Relaxed structures: P4/mmm NbIr(101) on Cmcm ZrSi2(001)

6 cells of NbIr(101) on 3 of ZrSi2(001), with [12-1] along [1-10]; the film is strained by +4.4% and −4.6% in the plane and +0.2% along its normal. The learned potential PET-MAD placed the film on the substrate, for up to three pairs of terminations. DFT then relaxed up to 6 Å on each side of the interface, with the rest of the substrate held and the rest of the film rigid, and the same atoms of each slab alone.

The interface (36 Ir, 36 Nb, 42 Si and 21 Zr atoms), relaxed in r2SCAN+rVV10:
135
Lattice="-1.841 7.4057 0 -11.0461 0 0 0 0 38.4" pbc="T T F"
Si -11.042 6.881 6.797
Si -7.36 6.881 6.797
Si -3.678 6.881 6.797
Zr -11.045 1.543 7.038
Zr -7.363 1.543 7.038
Zr -3.681 1.543 7.038
Si -9.201 3.62 7.106
Si -5.52 3.62 7.106
Si -1.838 3.62 7.106
Zr -9.204 5.863 8.717
Zr -5.522 5.863 8.717
Zr -1.84 5.863 8.717
Si -9.204 0.728 8.793
Si -5.522 0.728 8.793
Si -1.84 0.728 8.793
Si -11.044 3.703 8.752
Si -7.362 3.703 8.752
Si -3.68 3.703 8.752
Zr -11.046 1.568 10.633
Zr -7.364 1.568 10.633
Zr -3.682 1.568 10.633
Si -11.046 6.602 10.609
Si -7.364 6.602 10.609
Si -3.682 6.602 10.609
Si -9.202 3.712 10.65
Si -5.52 3.712 10.65
Si -1.838 3.712 10.65
Si -9.205 0.77 12.445
Si -5.523 0.77 12.445
Si -1.841 0.77 12.445
Si -11.046 3.704 12.445
Si -7.364 3.704 12.445
Si -3.682 3.704 12.445
Zr -9.205 5.84 12.445
Zr -5.523 5.84 12.445
Zr -1.841 5.84 12.445
Zr -3.68 1.525 14.263
Zr -11.06 1.559 14.27
Zr -7.359 1.556 14.284
Si -9.213 3.729 14.325
Si -5.519 3.694 14.289
Si -1.847 3.695 14.305
Si -11.054 6.632 14.296
Si -7.376 6.589 14.29
Si -3.677 6.61 14.276
Si -11.062 3.775 16.046
Si -5.516 0.648 16.112
Si -1.822 0.662 16.119
Si -9.257 0.777 16.109
Si -7.37 3.736 16.114
Si -3.672 3.667 16.132
Zr -1.841 5.863 16.136
Zr -5.498 5.825 16.151
Zr -9.259 5.89 16.208
Zr -7.35 1.569 17.773
Zr -11.091 1.749 17.835
Zr -3.68 1.396 17.853
Si -5.442 3.614 17.896
Si -8.9 3.876 18.121
Si -3.559 6.672 18.123
Si -11.221 6.969 18.132
Si -2.131 3.753 18.171
Si -7.412 6.628 18.15
Nb -5.428 5.471 19.755
Nb -10.94 5.053 19.91
Ir -8.206 5.307 20.046
Ir -2.626 5.318 20.001
Ir -5.209 0.493 20.111
Ir -9.371 2.785 20.14
Ir -3.89 2.954 20.061
Nb -7.876 0.168 20.229
Ir -10.609 0.344 20.15
Nb -6.586 2.932 20.235
Nb -1.129 2.729 20.342
Nb -2.364 0.358 20.362
Ir -5.403 3.838 22.345
Nb -6.868 6.254 22.33
Nb -9.382 1.256 22.443
Ir -6.618 1.316 22.423
Nb -3.884 1.352 22.421
Ir -10.882 3.779 22.393
Nb -2.634 3.765 22.427
Nb -12.408 6.15 22.382
Ir -9.656 6.208 22.39
Ir -4.127 6.208 22.398
Ir -1.037 1.272 22.518
Nb -8.166 3.776 22.469
Nb -10.771 2.193 24.71
Ir -8.011 2.191 24.712
Nb -5.248 2.193 24.71
Ir -2.488 2.191 24.712
Nb -9.544 4.661 24.71
Ir -6.783 4.659 24.712
Nb -4.021 4.661 24.71
Ir -1.26 4.659 24.712
Ir -11.079 7.128 24.712
Nb -8.316 7.13 24.71
Ir -5.556 7.128 24.712
Nb -2.793 7.13 24.71
Ir -10.757 0.595 27.011
Nb -7.995 0.597 27.009
Ir -5.234 0.595 27.011
Nb -2.471 0.597 27.009
Ir -9.53 3.064 27.011
Nb -6.767 3.066 27.009
Ir -4.007 3.064 27.011
Nb -1.244 3.066 27.009
Nb -11.063 5.534 27.009
Ir -8.302 5.532 27.011
Nb -5.54 5.534 27.009
Ir -2.779 5.532 27.011
Nb -9.468 1.527 29.331
Nb -3.944 1.527 29.331
Nb -8.24 3.996 29.331
Nb -2.717 3.996 29.331
Nb -12.536 6.464 29.331
Nb -7.013 6.464 29.331
Ir -6.692 1.497 29.36
Ir -1.169 1.497 29.36
Ir -10.988 3.965 29.36
Ir -5.464 3.965 29.36
Ir -9.76 6.434 29.36
Ir -4.237 6.434 29.36
Ir -9.827 0.118 31.59
Ir -4.304 0.118 31.59
Nb -7.052 0.162 31.635
Nb -1.529 0.162 31.635
Nb -11.348 2.631 31.635
Ir -8.6 2.586 31.59
Nb -5.824 2.631 31.635
Ir -3.076 2.586 31.59
Nb -10.12 5.099 31.635
Ir -7.372 5.055 31.59
Nb -4.597 5.099 31.635
Ir -1.849 5.055 31.59

The strained slab of P4/mmm NbIr(101) alone (36 Ir and 36 Nb atoms), relaxed in r2SCAN+rVV10:
72
Lattice="-1.841 7.4057 0 -11.0461 0 0 0 0 25.6" pbc="T T F"
Nb -11.16 2.32 7.058
Nb -5.637 2.32 7.057
Nb -9.935 4.787 7.063
Nb -4.412 4.788 7.063
Nb -8.703 7.262 7.062
Nb -3.179 7.262 7.062
Ir -8.385 2.264 7.151
Ir -2.862 2.264 7.151
Ir -7.158 4.732 7.153
Ir -1.635 4.732 7.152
Ir -11.451 7.199 7.15
Ir -5.928 7.2 7.151
Ir -6.654 1.312 9.31
Ir -1.132 1.312 9.31
Ir -10.95 3.779 9.309
Ir -5.427 3.779 9.309
Ir -9.722 6.248 9.31
Ir -4.199 6.248 9.31
Nb -9.445 1.209 9.386
Nb -3.922 1.21 9.386
Nb -8.217 3.678 9.388
Nb -2.693 3.678 9.388
Nb -12.511 6.148 9.387
Nb -6.988 6.148 9.387
Nb -10.901 2.22 11.651
Ir -8.14 2.218 11.652
Nb -5.378 2.22 11.651
Ir -2.617 2.218 11.652
Nb -9.673 4.689 11.651
Ir -6.913 4.687 11.652
Nb -4.15 4.689 11.651
Ir -1.39 4.687 11.652
Ir -11.209 7.156 11.652
Nb -8.446 7.157 11.651
Ir -5.686 7.156 11.652
Nb -2.923 7.157 11.651
Nb -8.124 0.625 13.949
Nb -2.601 0.625 13.949
Nb -6.897 3.093 13.949
Nb -1.374 3.093 13.949
Nb -11.192 5.562 13.949
Nb -5.67 5.562 13.949
Ir -10.887 0.623 13.951
Ir -5.364 0.623 13.951
Ir -9.659 3.091 13.951
Ir -4.136 3.091 13.951
Ir -8.432 5.56 13.951
Ir -2.909 5.56 13.951
Ir -6.821 1.525 16.3
Ir -1.298 1.525 16.3
Nb -9.597 1.555 16.271
Nb -4.074 1.555 16.271
Ir -11.117 3.993 16.3
Nb -8.37 4.023 16.271
Ir -5.594 3.993 16.3
Nb -2.847 4.023 16.271
Ir -9.89 6.462 16.3
Nb -7.143 6.492 16.271
Ir -4.367 6.462 16.3
Nb -1.619 6.492 16.271
Ir -9.957 0.145 18.531
Ir -4.434 0.145 18.531
Ir -8.729 2.614 18.531
Ir -3.206 2.614 18.531
Ir -7.502 5.083 18.531
Ir -1.979 5.083 18.531
Nb -7.181 0.19 18.575
Nb -1.658 0.19 18.575
Nb -11.477 2.658 18.575
Nb -5.954 2.658 18.575
Nb -10.25 5.127 18.575
Nb -4.727 5.127 18.575
